Relaxed point defects in Pt2Si (I4/mmm)

Each is one defect in a periodic cell, named by the atoms that it adds and removes. Nearby atoms may have rearranged, and its site needn't be the most stable one. Unless it was free, the lattice is the bulk crystal's, which may come from another functional.

Hg in place of one Pt atom (HgPt31Si16), relaxed in r2SCAN:
48
Lattice="0 -7.8905 -5.952 -7.8905 0 -5.952 0 7.8905 -5.952" pbc="T T T"
Pt -5.924 -3.924 -13.41
Pt -7.886 -1.91 -13.44
Pt -5.895 0.014 -13.371
Pt -7.886 1.975 -13.385
Pt -5.895 3.937 -13.37
Pt -3.88 1.975 -13.34
Si -7.885 -3.813 -11.995
Si -3.958 -3.929 -11.891
Si -7.885 0.013 -11.897
Si -3.923 -0.011 -11.89
Si -7.885 3.937 -11.896
Pt -5.922 -7.878 -10.415
Hg -7.885 -5.915 -10.414
Pt -3.939 -5.915 -10.409
Pt -5.923 -3.952 -10.415
Pt -1.969 -3.94 -10.415
Pt -7.885 -1.968 -10.42
Pt -3.94 -1.97 -10.414
Pt -5.91 0.001 -10.414
Pt -1.957 0.013 -10.414
Pt -7.885 1.976 -10.414
Pt -3.94 1.976 -10.408
Pt -5.91 3.95 -10.414
Pt -7.885 5.92 -10.42
Si -5.899 -1.988 -8.937
Si -1.981 -1.953 -8.938
Si -5.923 1.976 -8.932
Si -5.899 5.939 -8.938
Si -1.981 5.904 -8.938
Si -5.783 -5.915 -8.834
Si -2.096 1.976 -8.834
Pt -1.956 -3.924 -7.458
Pt -7.886 -2.03 -7.487
Pt -5.924 -0.016 -7.458
Pt -3.94 -1.97 -7.438
Pt -1.986 0.014 -7.419
Pt -7.886 1.975 -7.443
Pt -4 1.975 -7.389
Pt -1.986 3.937 -7.419
Pt -3.94 5.921 -7.438
Si -7.885 -0.126 -6.043
Si -3.922 -3.929 -5.938
Si -3.957 -0.011 -5.939
Pt -1.957 -3.952 -4.461
Pt -3.94 -1.969 -4.462
Pt -1.969 0.001 -4.462
Si -1.957 1.976 -2.98
Pt -1.957 -0.015 -1.505

Hg in place of one Si atom (HgPt32Si15), relaxed in r2SCAN:
48
Lattice="0 -7.8905 -5.952 -7.8905 0 -5.952 0 7.8905 -5.952" pbc="T T T"
Pt -5.843 0 -16.146
Si -5.895 -1.995 -14.812
Si -5.895 1.995 -14.812
Pt -5.895 0 -13.309
Si -3.808 0 -11.904
Pt -5.895 0 -10.499
Pt -3.951 -5.908 -10.423
Pt -5.908 -3.951 -10.423
Pt -1.982 -3.939 -10.423
Pt -3.939 -1.982 -10.423
Pt -3.939 1.982 -10.423
Pt -1.982 3.939 -10.423
Pt -5.908 3.951 -10.423
Pt -3.951 5.908 -10.423
Pt 0 -2.048 -10.194
Pt -2.048 0 -10.194
Pt 0 2.048 -10.194
Si -5.895 -1.995 -8.997
Si -5.895 1.995 -8.997
Si -1.995 -1.995 -8.86
Si -1.995 1.995 -8.86
Pt -5.843 0 -7.662
Pt -3.939 -5.908 -7.433
Pt -1.982 -3.951 -7.433
Pt -5.908 -3.939 -7.433
Pt -3.951 -1.982 -7.433
Pt 0 -1.995 -7.357
Pt -1.995 0 -7.357
Pt -3.951 1.982 -7.433
Pt 0 1.995 -7.357
Pt -5.908 3.939 -7.433
Pt -1.982 3.951 -7.433
Pt -3.939 5.908 -7.433
Si 0 -4.083 -5.952
Si -3.945 -3.945 -5.952
Si -4.083 0 -5.952
Si 0 0 -5.952
Si -3.945 3.945 -5.952
Si 0 4.083 -5.952
Pt 0 -1.995 -4.547
Pt -1.995 0 -4.547
Pt 0 1.995 -4.547
Si -1.995 -1.995 -3.044
Si -1.995 1.995 -3.044
Pt 0 -2.048 -1.71
Pt -2.048 0 -1.71
Pt 0 2.048 -1.71
Hg 0 0 0
